Relaxed structures from a DFT study of Be on Al's site in InAl7N8 (Cm)

They can include metastable forms and reference structures, such as a clean host or a free molecule. Learned potentials proposed many of the starting structures, and made any amorphous part.

A periodic cell (Al27BeIn4N32, charge -1), relaxed in r2SCAN:
64
Lattice="-5.0701 6.3149 5.4776 5.0701 6.3149 -5.4776 -5.1002 6.3149 -5.4806" pbc="T T T"
Al -0.076 11.059 -8.185
N -0.738 9.464 -7.444
Al -2.63 9.512 -7.31
Be -2.503 12.627 -7.292
N -0.643 12.63 -7.294
Al -2.63 15.748 -7.31
N -2.979 6.315 -5.468
N 1.915 6.316 -5.454
N -3.171 9.47 -5.451
In -0.001 9.47 -5.489
N 2.113 9.464 -5.466
In -5.026 12.629 -5.525
N -2.931 12.63 -5.54
Al -0.083 12.631 -5.47
Al -0.036 6.317 -5.436
Al -5.125 9.476 -5.441
Al -5.125 15.785 -5.441
N -3.171 15.791 -5.45
Al -2.549 11.072 -4.557
Al -2.549 14.188 -4.556
N -0.673 7.784 -4.459
Al -2.555 7.897 -4.515
Al 2.527 7.88 -4.48
N -5.759 8.008 -4.469
N -5.755 10.958 -4.48
N -0.669 11.156 -4.465
N -5.756 14.302 -4.48
N -5.759 17.252 -4.468
N -3.209 4.717 -2.71
Al 0.013 4.773 -2.717
N 1.913 4.797 -2.683
N 1.911 7.835 -2.684
Al -5.147 7.885 -2.708
N -3.209 7.915 -2.711
Al 0.013 7.858 -2.715
Al -5.106 11.035 -2.735
N -3.188 11.038 -2.726
Al -0.017 11.064 -2.726
Al -5.105 14.226 -2.735
N -3.187 14.223 -2.726
N -0.747 6.315 -1.965
N -5.808 9.481 -1.967
N -0.719 12.63 -1.964
Al -2.507 3.159 -1.83
N -0.582 3.163 -1.817
Al -2.629 6.316 -1.823
Al -2.507 9.473 -1.83
N -0.584 9.469 -1.816
Al -7.59 12.63 -1.826
N -5.667 12.631 -1.816
Al -2.611 12.631 -1.829
N -3.174 6.316 0.028
In -5.07 9.476 -0.012
N -2.957 9.482 0.012
In -10.166 12.629 -0.005
Al -2.536 4.742 0.951
N -5.739 7.79 1.013
Al -2.538 7.89 0.951
Al -7.625 11.049 0.964
Al -2.542 11.067 0.997
N -5.743 11.163 1.017
N -3.171 4.749 2.769
Al -5.088 7.882 2.752
N -3.171 7.882 2.768

A periodic cell (Al27BeIn4N32, charge +1), relaxed in r2SCAN:
64
Lattice="-5.0701 6.3149 5.4776 5.0701 6.3149 -5.4776 -5.1002 6.3149 -5.4806" pbc="T T T"
Al -0.064 11.076 -8.169
N -0.749 9.481 -7.431
Be -2.318 12.853 -7.422
N -0.599 12.691 -7.318
Al -2.61 15.796 -7.324
Al -2.619 9.421 -7.213
N -3.05 11.933 -6.282
In -4.995 12.627 -5.562
In -5.073 6.336 -5.477
In 0.001 9.473 -5.472
Al -0.075 12.639 -5.482
Al -0.032 6.318 -5.43
N 1.917 6.327 -5.446
N -3.196 9.308 -5.416
Al -5.132 9.45 -5.43
N 2.101 9.493 -5.434
N -3.177 15.833 -5.447
Al -2.552 10.896 -4.662
Al -2.527 7.839 -4.476
Al 2.536 7.91 -4.487
N -5.768 8.003 -4.461
N -5.738 10.972 -4.499
N -0.712 11.181 -4.491
N -5.696 14.293 -4.493
N -0.647 7.781 -4.45
N -5.761 17.273 -4.443
Al -2.496 14.534 -4.344
Al -5.098 11.06 -2.753
N -3.177 11.067 -2.804
N -3.2 4.731 -2.692
Al -5.101 7.94 -2.727
N -3.191 7.939 -2.69
Al 0.017 7.874 -2.706
N 1.933 7.88 -2.687
Al -0.024 11.086 -2.741
Al -5.124 14.235 -2.713
N -3.207 14.254 -2.675
Al -0.088 4.782 -2.633
N 1.816 4.838 -2.257
N -0.783 6.356 -1.953
N -5.79 9.513 -1.961
N -0.714 12.638 -1.954
N -0.612 3.147 -1.804
Al -2.517 3.2 -1.761
Al -2.645 6.35 -1.796
Al -2.49 9.499 -1.847
N -0.574 9.495 -1.816
Al -7.585 12.627 -1.823
N -5.661 12.64 -1.813
Al -2.596 12.629 -1.844
N -3.19 6.341 0.045
In -5.052 9.481 -0.02
N -2.943 9.51 0.043
Al -0.037 9.497 0.031
N -8.032 12.61 0.013
Al -2.493 11.115 0.921
Al -2.525 4.771 0.959
N -5.805 7.785 1.003
Al -2.509 7.891 0.951
Al -7.597 11.097 0.992
N -5.696 11.154 1.056
N -3.174 4.77 2.762
Al -5.089 7.879 2.767
N -3.17 7.895 2.753

A periodic cell (Al27BeIn4N32, atomic moments summing to 0.7 μB), relaxed in r2SCAN:
64
Lattice="-5.0701 6.3149 5.4776 5.0701 6.3149 -5.4776 -5.1002 6.3149 -5.4806" pbc="T T T"
Al -0.082 11.044 -8.189
N -0.738 9.464 -7.435
Al -2.634 9.503 -7.303
Be -2.573 12.63 -7.304
N -0.621 12.631 -7.277
Al -2.634 15.759 -7.305
In -5.096 6.316 -5.481
N -2.98 6.315 -5.465
N 1.908 6.317 -5.452
In -0.004 9.467 -5.484
N 2.113 9.468 -5.461
In -5.048 12.631 -5.519
N -2.917 12.632 -5.535
Al -0.041 6.315 -5.439
Al -5.127 9.469 -5.442
N -3.177 9.468 -5.446
Al -0.068 12.631 -5.447
Al -5.128 15.794 -5.442
N -3.178 15.794 -5.449
N -0.672 7.785 -4.458
Al -2.558 7.895 -4.517
Al 2.526 7.875 -4.486
N -5.761 8.004 -4.467
N -5.742 10.958 -4.479
Al -2.549 11.051 -4.546
N -0.669 11.156 -4.465
Al -2.548 14.214 -4.545
N -5.742 14.304 -4.48
N -5.762 17.259 -4.466
N -3.206 4.729 -2.703
Al 0.005 4.765 -2.717
N 1.914 4.793 -2.684
N 1.914 7.839 -2.684
Al -5.153 7.903 -2.712
N -3.206 7.906 -2.705
Al 0.005 7.866 -2.717
Al -5.106 11.038 -2.725
N -3.187 11.037 -2.724
Al -0.019 11.069 -2.721
Al -5.105 14.225 -2.725
N -3.187 14.223 -2.723
N -0.728 6.316 -1.957
N -5.808 9.483 -1.958
N -0.719 12.631 -1.959
Al -2.512 3.159 -1.828
N -0.584 3.162 -1.816
Al -2.621 6.318 -1.815
Al -2.512 9.474 -1.825
N -0.584 9.47 -1.816
Al -7.59 12.631 -1.822
N -5.669 12.632 -1.818
Al -2.611 12.63 -1.824
N -3.167 6.316 0.032
In -5.076 9.48 -0.007
N -2.959 9.48 0.019
Al -2.537 4.743 0.956
N -5.739 7.791 1.013
Al -2.537 7.889 0.956
Al -7.629 11.05 0.962
Al -2.545 11.074 0.99
N -5.742 11.162 1.02
N -3.17 4.751 2.767
Al -5.089 7.879 2.757
N -3.17 7.882 2.767

A periodic cell (Al27BeIn4N32, charge -1), relaxed in r2SCAN:
64
Lattice="-5.0701 6.3149 5.4776 5.0701 6.3149 -5.4776 -5.1002 6.3149 -5.4806" pbc="T T T"
Al -0.038 11.035 -8.2
N -0.737 9.475 -7.442
Al -2.629 9.46 -7.273
Al -2.524 12.633 -7.305
N -0.602 12.635 -7.297
Al -2.63 15.786 -7.307
In -5.029 6.344 -5.469
In -0.057 9.442 -5.462
N 2.076 9.474 -5.465
In -5.091 12.625 -5.488
N -2.98 12.626 -5.466
Al -0.081 6.331 -5.426
N 1.894 6.318 -5.444
N -2.941 6.359 -5.444
N -3.151 9.446 -5.435
Al -5.078 9.458 -5.427
Al -0.037 12.628 -5.444
Al -5.127 15.798 -5.446
N -3.17 15.795 -5.448
N -0.735 7.774 -4.457
Be -2.503 7.864 -4.523
Al 2.524 7.897 -4.523
N -5.776 8.005 -4.467
N -5.759 10.937 -4.469
Al -2.553 11.017 -4.527
N -0.669 11.167 -4.46
Al -2.551 14.209 -4.522
N -5.752 14.321 -4.469
N -5.754 17.273 -4.472
N -3.173 7.91 -2.754
N -3.193 4.716 -2.713
Al -0.019 4.748 -2.717
N 1.898 4.75 -2.71
Al -5.069 7.914 -2.745
Al -0.054 7.874 -2.743
N 1.878 7.876 -2.711
Al -5.108 11.035 -2.725
N -3.192 11.037 -2.712
Al -0.023 11.075 -2.715
Al -5.107 14.229 -2.72
N -3.189 14.227 -2.71
N -0.722 6.307 -1.956
N -5.807 9.469 -1.965
Al -2.616 6.337 -1.86
Al -2.509 9.448 -1.86
N -0.722 12.633 -1.941
Al -2.512 3.164 -1.813
N -0.586 3.155 -1.806
N -0.582 9.476 -1.815
Al -7.591 12.649 -1.796
N -5.669 12.631 -1.823
Al -2.614 12.626 -1.815
N -3.154 6.319 0.021
In -5.069 9.47 -0.013
N -2.959 9.473 -0.003
Al -2.543 4.734 0.952
N -5.741 7.784 1.013
Al -2.535 7.896 0.952
Al -7.617 11.086 0.955
N -5.736 11.147 1.018
Al -2.535 11.056 0.95
N -3.173 4.763 2.773
Al -5.094 7.876 2.761
N -3.179 7.878 2.759

A periodic cell (Al27BeIn4N32, charge +1), relaxed in r2SCAN:
64
Lattice="-5.0701 6.3149 5.4776 5.0701 6.3149 -5.4776 -5.1002 6.3149 -5.4806" pbc="T T T"
Al -0.033 11.04 -8.196
N -0.746 9.465 -7.467
Al -2.638 9.478 -7.273
Al -2.539 12.635 -7.307
N -0.614 12.636 -7.3
Al -2.645 15.811 -7.303
In -0.147 9.369 -5.493
N -2.991 12.656 -5.475
Al -5.111 15.8 -5.457
N 1.885 6.327 -5.444
In -4.994 6.386 -5.442
Al -5.116 9.491 -5.436
N -3.193 9.498 -5.413
N 1.998 9.452 -5.438
Al -0.044 12.603 -5.446
N -3.156 15.854 -5.441
N -2.547 6.558 -5.308
N -1.135 7.511 -4.682
Al 2.515 7.892 -4.524
N -5.769 8.018 -4.463
N -5.806 10.936 -4.478
Al -2.568 11.067 -4.518
N -0.674 11.11 -4.464
Al -2.546 14.224 -4.52
N -5.739 14.331 -4.486
N -5.705 17.304 -4.495
Be -2.734 8.149 -4.387
Al -5.104 11.013 -2.756
Al -5.073 14.231 -2.753
N -3.191 4.729 -2.704
Al 0.003 4.719 -2.708
N 1.913 4.755 -2.705
Al -0.118 7.816 -2.681
Al -5.105 7.923 -2.716
N 1.811 7.885 -2.745
N -3.209 7.958 -2.728
N -3.184 11.055 -2.708
Al -0.017 11.068 -2.714
N -3.166 14.238 -2.71
N -0.752 6.268 -1.962
N -5.831 9.47 -1.964
N -0.597 9.453 -1.854
N -5.616 12.615 -1.881
N -0.675 12.628 -1.903
N -0.599 3.147 -1.793
Al -2.527 3.164 -1.8
Al -2.644 6.348 -1.844
Al -2.522 9.484 -1.834
Al -2.602 12.641 -1.813
Al -7.493 12.696 -1.849
N -3.168 6.327 0.027
In -0.007 6.301 -0.004
In -5.044 9.394 -0.029
N -2.933 9.487 0.012
Al -5.102 12.503 -0.046
Al -2.584 4.746 0.965
N -5.743 7.745 1.027
Al -2.522 7.904 0.955
Al -7.512 11.057 1.03
N -5.658 11.077 1.015
Al -2.526 11.067 0.958
N -3.175 4.808 2.821
Al -5.086 7.878 2.765
N -3.167 7.889 2.778

A periodic cell (Al27BeIn4N32, atomic moments summing to 0.8 μB), relaxed in r2SCAN:
64
Lattice="-5.0701 6.3149 5.4776 5.0701 6.3149 -5.4776 -5.1002 6.3149 -5.4806" pbc="T T T"
Al -0.029 11.038 -8.199
N -0.732 9.47 -7.446
Al -2.627 9.464 -7.281
Al -2.521 12.632 -7.306
N -0.594 12.636 -7.3
Al -2.623 15.787 -7.305
In -5.031 6.356 -5.463
In -0.069 9.45 -5.481
N 2.064 9.461 -5.456
In -5.091 12.623 -5.486
N -2.979 12.628 -5.469
Al -5.115 15.791 -5.451
Al -0.05 6.309 -5.447
N 1.907 6.32 -5.446
N -2.905 6.367 -5.435
N -3.148 9.45 -5.435
Al -5.078 9.466 -5.43
Al -0.032 12.627 -5.449
N -3.161 15.8 -5.448
N -0.753 7.752 -4.461
Be -2.546 7.925 -4.504
Al 2.533 7.89 -4.519
N -5.765 8.009 -4.466
N -5.765 10.934 -4.469
Al -2.556 11.028 -4.521
N -0.668 11.156 -4.458
Al -2.548 14.209 -4.519
N -5.746 14.32 -4.473
N -5.732 17.275 -4.479
N -3.164 7.916 -2.758
N -3.186 4.716 -2.709
Al -0.011 4.745 -2.714
N 1.907 4.751 -2.714
Al -5.067 7.918 -2.74
Al -0.055 7.863 -2.72
N 1.878 7.877 -2.719
Al -5.104 11.032 -2.726
N -3.186 11.041 -2.709
Al -0.014 11.071 -2.712
Al -5.096 14.226 -2.73
N -3.181 14.226 -2.708
N -0.721 6.299 -1.956
N -5.801 9.469 -1.962
Al -2.614 6.336 -1.855
Al -2.506 9.456 -1.854
N -0.702 12.632 -1.933
Al -2.51 3.159 -1.814
N -0.583 3.154 -1.801
N -0.579 9.472 -1.82
Al -7.578 12.65 -1.816
N -5.661 12.632 -1.822
Al -2.603 12.629 -1.817
N -3.154 6.317 0.021
In -5.062 9.462 -0.011
N -2.95 9.474 0.001
Al -2.528 11.058 0.95
Al -2.548 4.739 0.957
N -5.737 7.778 1.016
Al -2.528 7.895 0.952
Al -7.599 11.071 0.97
N -5.72 11.148 1.017
N -3.169 4.763 2.779
Al -5.086 7.878 2.761
N -3.17 7.879 2.762

A periodic cell (Al27BeIn4N32, charge -1), relaxed in r2SCAN:
64
Lattice="-5.0701 6.3149 5.4776 5.0701 6.3149 -5.4776 -5.1002 6.3149 -5.4806" pbc="T T T"
Al -0.04 11.067 -8.196
N -0.733 9.476 -7.44
Al -2.623 9.48 -7.3
Al -2.475 12.653 -7.314
N -0.578 12.659 -7.312
Al -2.589 15.768 -7.321
N -2.981 6.312 -5.469
N -3.168 9.48 -5.45
In -0.009 9.472 -5.48
N 2.107 9.471 -5.462
N -2.977 12.636 -5.475
Al -0.045 12.643 -5.474
N -3.166 15.785 -5.458
In -5.098 6.35 -5.438
Al -0.039 6.313 -5.437
N 1.918 6.323 -5.442
Al -5.124 9.458 -5.403
Al -5.124 15.793 -5.449
N -0.686 7.783 -4.469
Al -2.581 7.895 -4.496
Al 2.573 7.901 -4.492
N -5.758 10.957 -4.474
Al -2.546 11.057 -4.524
N -0.665 11.168 -4.465
Al -2.546 14.21 -4.523
N -5.754 14.317 -4.472
N -5.756 17.254 -4.468
N -5.732 8.014 -4.392
N -3.187 4.713 -2.717
Al -0.022 4.751 -2.723
N 1.898 4.761 -2.71
Be -5.094 7.944 -2.747
N -3.232 7.922 -2.717
Al -0.034 7.876 -2.726
N 1.873 7.875 -2.71
Al -5.107 10.997 -2.729
N -3.186 11.042 -2.715
Al -0.02 11.071 -2.715
Al -5.106 14.224 -2.726
N -3.188 14.227 -2.709
N -0.744 6.313 -1.971
N -5.786 9.419 -2.009
N -0.713 12.632 -1.941
Al -2.502 3.162 -1.818
N -0.58 3.154 -1.802
Al -2.656 6.344 -1.844
Al -2.534 9.452 -1.838
N -0.595 9.473 -1.818
Al -7.59 12.626 -1.819
N -5.666 12.621 -1.818
Al -2.605 12.628 -1.818
In -5.085 9.447 -0.063
N -3.158 6.318 0.03
In 0.011 6.315 -0.027
N -2.969 9.474 0.01
Al -2.535 4.743 0.954
N -5.739 7.787 1.019
Al -2.537 7.896 0.952
Al -7.616 11.049 0.952
Al -2.536 11.05 0.955
N -5.732 11.143 1.003
N -3.17 4.751 2.768
Al -5.088 7.876 2.76
N -3.169 7.878 2.769

A periodic cell (Al27BeIn4N32, charge +1), relaxed in r2SCAN:
64
Lattice="-5.0701 6.3149 5.4776 5.0701 6.3149 -5.4776 -5.1002 6.3149 -5.4806" pbc="T T T"
Al -0.022 11.017 -8.174
N -0.73 9.451 -7.418
Al -2.704 15.738 -7.382
Al -2.619 9.46 -7.291
Al -2.476 12.621 -7.306
N -0.55 12.619 -7.291
In -0.005 9.48 -5.462
N -2.957 12.631 -5.474
Al -5.108 15.807 -5.455
N -3.121 15.783 -5.494
N -3.017 6.33 -5.444
Al -0.019 6.309 -5.445
N 1.963 6.349 -5.411
In -5.111 6.369 -5.381
N -3.174 9.473 -5.425
N 2.119 9.476 -5.441
Al -5.1 9.583 -5.383
Al -0.027 12.617 -5.445
N -0.679 7.77 -4.482
Al -2.557 7.896 -4.485
N -5.758 11.07 -4.528
Al -2.542 11.063 -4.514
Al -2.538 14.2 -4.521
N -5.753 14.355 -4.47
N -5.757 17.279 -4.452
Al 2.472 7.942 -4.42
N -0.667 11.171 -4.431
N -5.804 8.347 -3.95
Al -5.081 11.051 -2.83
N -3.176 4.681 -2.721
Al -0.01 4.715 -2.735
N 1.903 4.737 -2.705
N 1.813 7.828 -2.678
N -3.199 7.873 -2.689
Al -0.072 7.85 -2.729
N -3.185 11.032 -2.7
Al -0.02 11.073 -2.69
Al -5.103 14.214 -2.724
N -3.184 14.213 -2.709
Be -4.909 7.667 -2.61
N -5.859 9.259 -2.46
N -0.742 6.272 -2.003
N -0.702 12.66 -1.882
Al -2.5 3.14 -1.805
N -0.572 3.131 -1.759
Al -2.62 6.289 -1.828
Al -2.514 9.443 -1.838
N -0.59 9.469 -1.812
Al -7.602 12.623 -1.815
N -5.669 12.573 -1.815
Al -2.603 12.636 -1.802
In 0.037 6.399 -0.076
In -5.094 9.394 -0.143
N -3.157 6.322 0.028
N -2.997 9.474 -0.013
Al -2.532 4.775 0.948
N -5.718 11.098 0.94
N -5.727 7.788 1.005
Al -2.538 7.894 0.952
Al -7.612 11.038 0.951
Al -2.549 11.042 0.967
N -3.173 4.751 2.768
Al -5.07 7.887 2.766
N -3.162 7.868 2.77

A periodic cell (Al27BeIn4N32, atomic moments summing to 0.8 μB), relaxed in r2SCAN:
64
Lattice="-5.0701 6.3149 5.4776 5.0701 6.3149 -5.4776 -5.1002 6.3149 -5.4806" pbc="T T T"
Al -0.032 11.062 -8.186
N -0.73 9.476 -7.437
Al -2.62 9.479 -7.302
Al -2.482 12.647 -7.309
N -0.576 12.662 -7.311
Al -2.63 15.771 -7.326
N -2.995 6.324 -5.465
In -0.006 9.476 -5.475
N 2.112 9.469 -5.457
N -2.982 12.635 -5.475
Al -0.041 12.641 -5.469
Al -5.122 15.792 -5.452
N -3.164 15.79 -5.458
In -5.094 6.337 -5.44
Al -0.032 6.315 -5.443
N 1.928 6.323 -5.442
Al -5.105 9.483 -5.425
N -3.165 9.477 -5.45
N -0.68 7.781 -4.474
Al -2.567 7.902 -4.492
Al 2.534 7.904 -4.481
N -5.761 10.957 -4.483
Al -2.546 11.059 -4.526
N -0.666 11.173 -4.461
Al -2.548 14.207 -4.524
N -5.755 14.322 -4.47
N -5.76 17.267 -4.459
N -5.738 8.049 -4.333
Al -5.094 11.015 -2.751
N -3.186 4.71 -2.716
Al -0.021 4.746 -2.727
N 1.896 4.759 -2.711
Be -5.04 7.861 -2.728
N -3.234 7.916 -2.714
Al -0.041 7.872 -2.726
N 1.865 7.87 -2.703
N -3.184 11.04 -2.716
Al -0.02 11.072 -2.714
Al -5.1 14.228 -2.726
N -3.185 14.228 -2.711
N -0.744 6.304 -1.977
N -5.81 9.424 -2.041
N -0.713 12.645 -1.928
N -0.577 3.149 -1.801
Al -2.501 3.16 -1.816
Al -2.649 6.336 -1.84
Al -2.528 9.452 -1.839
N -0.594 9.475 -1.815
Al -7.59 12.632 -1.824
N -5.666 12.616 -1.818
Al -2.609 12.632 -1.822
In -5.081 9.428 -0.068
N -3.158 6.32 0.029
In 0.011 6.325 -0.034
N -2.976 9.475 0.005
Al -2.541 4.748 0.951
N -5.74 7.787 1.017
Al -2.538 7.894 0.95
Al -2.545 11.047 0.959
Al -7.622 11.051 0.955
N -5.734 11.134 0.984
N -3.173 4.757 2.768
Al -5.081 7.882 2.754
N -3.167 7.879 2.767

A periodic cell (Al27BeIn4N32, atomic moments summing to 0.7 μB), relaxed in r2SCAN:
64
Lattice="-5.0701 6.3149 5.4776 5.0701 6.3149 -5.4776 -5.1002 6.3149 -5.4806" pbc="T T T"
Al -0.048 11.05 -8.175
N -0.738 9.47 -7.41
Al -2.631 9.469 -7.274
Al -2.497 12.639 -7.29
N -0.574 12.669 -7.292
Al -2.606 15.762 -7.288
In -0.009 9.463 -5.457
In -5.092 12.624 -5.471
N -2.973 12.626 -5.452
In -5.107 6.332 -5.421
N -2.987 6.301 -5.443
Al -0.046 6.295 -5.415
N 1.911 6.311 -5.417
Al -5.129 9.456 -5.381
N -3.175 9.471 -5.424
N 2.113 9.454 -5.431
Al -0.048 12.639 -5.436
Al -5.13 15.781 -5.418
N -3.172 15.775 -5.432
Al -2.586 7.888 -4.502
Al 2.553 7.878 -4.472
Al -2.551 11.044 -4.497
Al -2.552 14.204 -4.492
N -0.686 7.773 -4.442
N -5.73 8.003 -4.359
N -5.761 10.948 -4.446
N -0.667 11.157 -4.445
N -5.757 14.308 -4.445
N -5.762 17.247 -4.444
N -3.195 4.7 -2.687
Al -0.031 4.736 -2.695
N 1.895 4.754 -2.682
Be -5.234 7.916 -2.711
N -3.162 7.901 -2.689
Al -0.041 7.868 -2.698
N 1.877 7.867 -2.685
Al -5.116 10.995 -2.701
N -3.195 11.031 -2.69
Al -0.029 11.065 -2.691
Al -5.113 14.215 -2.696
N -3.195 14.217 -2.684
N -5.781 9.401 -1.978
N -0.74 6.308 -1.939
N -0.72 12.622 -1.913
Al -2.507 3.144 -1.796
N -0.585 3.144 -1.772
Al -2.657 6.302 -1.796
Al -2.535 9.469 -1.798
N -0.596 9.462 -1.792
Al -7.597 12.617 -1.798
N -5.675 12.611 -1.789
Al -2.615 12.622 -1.795
In -5.091 9.439 -0.024
N -2.974 9.463 0.041
N -3.163 6.306 0.062
Al -2.54 4.733 0.986
N -5.744 7.779 1.048
Al -2.543 7.884 0.986
Al -7.624 11.035 0.98
Al -2.545 11.04 0.982
N -5.739 11.132 1.032
N -3.175 4.736 2.798
Al -5.094 7.866 2.789
N -3.175 7.868 2.798

A periodic cell (Al27BeIn4N32, atomic moments summing to 0.7 μB), relaxed in r2SCAN:
64
Lattice="-5.0701 6.3149 5.4776 5.0701 6.3149 -5.4776 -5.1002 6.3149 -5.4806" pbc="T T T"
In -0.045 12.642 -10.914
Al -0.058 11.055 -8.194
N -0.751 9.47 -7.436
Al -2.64 9.462 -7.301
Al -2.534 12.619 -7.296
N -0.61 12.672 -7.316
Al -2.645 15.769 -7.298
In -0.014 9.469 -5.482
N 2.096 9.454 -5.462
N -2.991 12.616 -5.463
Al -0.064 12.635 -5.459
Al -0.05 6.283 -5.44
N 1.901 6.3 -5.44
Al -5.145 9.443 -5.396
N -3.188 9.458 -5.446
Al -5.131 15.778 -5.424
N -3.183 15.771 -5.44
Al -2.55 7.881 -4.581
N -0.677 7.769 -4.472
Al 2.519 7.878 -4.508
N -5.774 10.932 -4.461
Al -2.561 11.037 -4.515
N -0.684 11.158 -4.463
Al -2.562 14.194 -4.511
N -5.771 14.303 -4.461
N -5.774 17.242 -4.457
N -5.769 7.994 -4.386
N -3.207 4.696 -2.703
Al -0.036 4.723 -2.72
N 1.879 4.742 -2.702
Be -5.534 7.902 -2.725
N -2.963 7.894 -2.711
Al -0.049 7.865 -2.717
N 1.861 7.86 -2.703
Al -5.123 10.977 -2.72
N -3.202 11.02 -2.701
Al -0.028 11.072 -2.717
Al -5.125 14.21 -2.715
N -3.209 14.21 -2.703
N -0.741 6.294 -1.954
N -5.826 9.399 -1.992
N -0.732 12.621 -1.933
Al -2.516 3.133 -1.818
N -0.596 3.136 -1.79
Al -2.631 6.252 -1.79
Al -2.486 9.512 -1.789
N -0.58 9.471 -1.804
Al -7.603 12.608 -1.823
N -5.681 12.598 -1.814
Al -2.623 12.622 -1.816
N -3.175 6.296 0.04
In -0.002 6.299 0.002
In -5.101 9.43 -0.046
N -2.984 9.463 0.017
N -8.066 12.61 0.008
Al -2.549 4.719 0.967
N -5.756 7.771 1.027
Al -2.551 7.882 0.96
Al -7.629 11.034 0.961
Al -2.553 11.037 0.968
N -5.75 11.127 1.011
N -3.185 4.738 2.771
Al -5.103 7.862 2.768
N -3.184 7.861 2.772

A periodic cell (Al55BeIn8N64, charge -1), relaxed in r2SCAN:
128
Lattice="-10.1702 -6.3149 -0.003 10.1702 -6.3149 0.003 0.0301 -6.3149 10.9582" pbc="T T T"
In 0.001 -12.594 0.049
In -5.068 -9.475 0.005
N -2.96 -9.474 0.013
N 1.937 -9.464 0.027
N -8.05 -6.315 0.005
Al -5.117 -6.312 0.04
N -3.161 -6.313 0.027
In 0.009 -6.313 0.002
N 2.12 -6.311 0.008
Al 5.073 -6.312 0.045
N 7.023 -6.308 0.038
In -5.086 -3.16 0.003
N -2.972 -3.156 0.008
Al -0.023 -3.152 0.042
N 1.929 -3.158 0.029
Al -0.019 -9.489 0.076
Al -2.492 -11.043 0.99
Al 2.517 -11.05 0.988
N -0.659 -7.996 1.013
Al -7.626 -7.887 0.959
Al -2.533 -7.894 0.961
Al 2.549 -7.891 0.962
Al 7.639 -7.892 0.964
N -5.743 -7.783 1.015
N 4.431 -7.776 1.019
N -5.754 -4.848 1.015
N 4.423 -4.85 1.019
Al -2.539 -4.733 0.959
Al 2.548 -4.734 0.961
N -0.66 -4.622 1.017
N -0.657 -1.694 1.015
N -0.631 -10.923 1.088
Be 0.005 -10.997 2.735
Al -0.014 -14.189 2.766
N -3.196 -11.07 2.769
Al 5.065 -11.068 2.76
N 1.876 -11.023 2.764
Al -0.007 -7.953 2.758
N -8.262 -7.914 2.762
Al -5.097 -7.874 2.761
N -3.178 -7.88 2.767
N 1.911 -7.905 2.764
Al 5.079 -7.874 2.764
N 6.995 -7.869 2.77
N -3.181 -4.755 2.767
Al 5.076 -4.753 2.763
Al -0.013 -4.719 2.762
N 1.902 -4.717 2.766
N -0.689 -9.523 3.482
N -5.807 -6.314 3.523
N 4.37 -6.314 3.527
N -0.708 -3.154 3.523
Al -2.443 -12.607 3.647
Al 2.445 -12.599 3.639
Al -2.558 -9.493 3.64
Al 2.566 -9.494 3.643
N -0.551 -12.607 3.655
Al -7.583 -9.466 3.652
N -5.663 -9.47 3.666
N 4.51 -9.47 3.668
Al 7.573 -9.466 3.655
Al -2.49 -6.321 3.655
N -0.57 -6.325 3.665
Al 2.483 -6.317 3.654
In 0.019 -9.496 5.422
In -5.055 -12.63 5.472
N -2.949 -12.627 5.487
Al -0.012 -12.617 5.482
N 1.949 -12.629 5.514
In -10.153 -9.469 5.475
N -8.039 -9.471 5.486
Al -5.087 -9.472 5.512
N -3.137 -9.474 5.504
N 2.137 -9.471 5.492
Al 5.072 -9.47 5.516
N 7.03 -9.471 5.512
In -5.069 -6.315 5.47
N -2.952 -6.317 5.489
Al -0.008 -6.323 5.518
N 1.944 -6.314 5.509
Al -2.515 -14.202 6.435
Al 2.562 -14.204 6.434
Al -2.511 -11.051 6.433
Al 7.65 -11.053 6.44
Al -7.607 -11.049 6.432
Al 2.561 -11.049 6.434
Al -2.511 -7.898 6.433
Al 2.56 -7.898 6.435
N -0.638 -14.09 6.496
N -0.637 -11.162 6.499
N -5.727 -10.938 6.491
N 4.446 -10.938 6.5
N -5.726 -8.007 6.495
N 4.443 -8.003 6.498
N -0.633 -7.796 6.492
N -0.642 -4.851 6.499
N -3.161 -14.227 8.247
Al 0.01 -14.191 8.238
N 1.927 -14.188 8.248
N -8.243 -11.068 8.241
Al 0.01 -11.067 8.233
N 1.928 -11.067 8.249
Al 10.181 -11.072 8.248
Al -5.078 -11.032 8.234
N -3.162 -11.033 8.245
Al 5.099 -11.033 8.24
Al -5.072 -7.911 8.236
N -3.156 -7.909 8.246
Al 0.011 -7.876 8.239
N 1.928 -7.877 8.248
Al 5.092 -7.91 8.24
N 7.015 -11.034 8.251
N -0.691 -12.629 9.005
N -5.775 -9.471 9.002
N 4.399 -9.473 9.01
N -0.68 -6.317 9.02
Al -2.467 -15.788 9.142
Al 2.502 -15.786 9.139
Al -7.567 -12.629 9.139
N -5.641 -12.628 9.143
Al -2.579 -12.629 9.134
Al 2.613 -12.628 9.137
N 4.535 -12.628 9.149
Al 7.603 -12.629 9.146
Al -2.474 -9.472 9.136
N -0.554 -9.473 9.147
Al 2.508 -9.472 9.137
N -0.549 -15.789 9.155
